Relaxed structures from a DFT study of these cases:
- the reaction PhSH → SPh* + H* (by S-H scission, opening one of the surface's Si-O bonds; PhSH = benzenethiol) on methylated amorphous SiO2 (a model of SiOCH), with 2.8 Si-CH3 and 1.4 OH per nm²
- the reaction OH* + PhSH → SPh* + H2O (PhSH = benzenethiol) on methylated amorphous SiO2 (a model of SiOCH), with 2.8 Si-CH3 and 1.4 OH per nm²
- benzenethiol adsorbed on methylated amorphous SiO2 (a model of SiOCH), with 2.8 Si-CH3 and 1.4 OH per nm²

They can include metastable forms and reference structures, such as a clean host or a free molecule. Learned potentials proposed many of the starting structures, and made any amorphous part.

A slab (C10H24O55SSi29), relaxed in r2SCAN+rVV10 with the first 34 atoms held:
119
Lattice="12.0481 0 0 -0.1842 12.0409 0 0 0 32.5" pbc="T T F"
H 6.495 8.504 6
H 1.397 2.37 6.221
H 5.891 4.253 6.189
H 11.44 11.547 6.236
O 0.269 11.59 6.618
O 0.771 2.226 6.933
O 8.161 3.645 7.092
H 10.634 4.226 7.212
Si 6.606 3.958 7.436
Si 6.571 8.685 7.449
Si 0.771 0.764 7.654
O 7.192 10.182 7.744
H 2.94 4.14 7.884
Si 9.444 3.98 8.027
O 5.941 2.668 8.148
O 7.549 7.546 8.092
O 5.076 8.57 8.086
O 2.237 0.405 8.21
O 6.488 5.182 8.481
O 9.145 0.083 8.704
O 11.695 0.874 8.784
O 9.067 5.368 8.81
O 3.884 10.753 8.875
O 9.703 2.679 8.951
Si 7.654 6.183 8.968
Si 7.948 10.878 9
Si 3.326 0.06 9.346
Si 10.2 1.178 9.301
Si 4.285 9.267 9.312
O 8.806 9.659 9.647
O 2.968 8.441 9.835
O 6.863 11.426 10.101
O 5.329 9.28 10.562
O 2.308 11.819 10.685
Si 3.017 4.298 9.33
O 3.013 5.892 9.468
O 4.473 1.164 9.663
Si 5.367 2.515 9.669
O 4.385 3.746 9.99
O 1.805 3.594 10.148
O 7.31 6.461 10.519
Si 2.851 7.023 10.579
O 6.541 2.631 10.804
O 10.33 1.092 10.905
Si 9.206 9.48 11.21
O 1.407 6.789 11.287
O 11.731 3.268 11.541
O 10.69 10.018 11.467
O 4.136 7.032 11.582
Si 1.304 3.313 11.665
O 9.021 7.968 11.719
Si 7.095 11.465 11.715
Si 10.474 2.339 11.927
O 9.044 3.155 11.878
Si 4.968 8.403 11.919
Si 7.579 2.413 12.033
Si 7.675 7.095 11.954
Si 2.008 0.29 12.135
O 7.934 0.848 12.054
O 8.184 10.354 12.092
O 1.963 1.925 12.214
O 0.319 11.822 12.339
O 6.409 7.968 12.517
O 1.697 4.572 12.639
Si 1.164 6.117 12.75
O 5.869 11.261 12.747
Si 11.43 10.599 12.779
O 3.973 9.248 12.867
O 8.003 5.974 13.046
O 0.253 9.347 13.309
O 2.743 11.616 13.26
O 10.782 1.824 13.419
O 11.706 6.114 13.361
O 7.065 2.761 13.531
H 9.197 3.893 13.741
O 1.937 7.17 13.733
O 10.368 11.238 13.847
Si 3.356 10.28 13.96
Si 1.14 8.471 14.348
Si 5.966 11.246 14.414
Si 10.309 0.695 14.479
O 9.161 4.279 14.627
Si 8.507 5.778 14.584
H 8.277 10.369 14.694
O 8.757 0.999 14.794
H 7.044 9.118 14.775
O 6.208 0.733 14.924
Si 7.366 1.862 14.898
Si 11.315 6.461 14.942
O 2.262 9.498 14.879
O 9.727 6.802 14.968
O 4.534 10.705 14.951
C 7.28 10.144 15.063
O 0.08 7.832 15.393
H 6.229 5.524 15.454
H 11.39 4.157 15.807
C 7.122 6.072 15.754
H 6.877 7.137 15.759
H 0.883 5.006 16.038
C 11.843 5.111 16.071
S 11.484 0.922 16.22
H 7.291 10.202 16.155
H 11.413 10.057 16.339
C 7.241 2.769 16.486
H 6.363 3.415 16.508
H 8.126 3.359 16.708
H 7.381 5.789 16.774
C 10.64 10.39 17.018
H 11.572 5.347 17.103
C 10.37 11.748 17.16
H 7.11 2.015 17.265
H 10.113 8.405 17.612
C 9.906 9.46 17.744
C 9.562 0.135 18.041
H 9.364 1.194 18.146
C 8.913 9.882 18.62
C 8.654 11.241 18.77
H 8.341 9.156 19.185
H 7.883 11.576 19.454
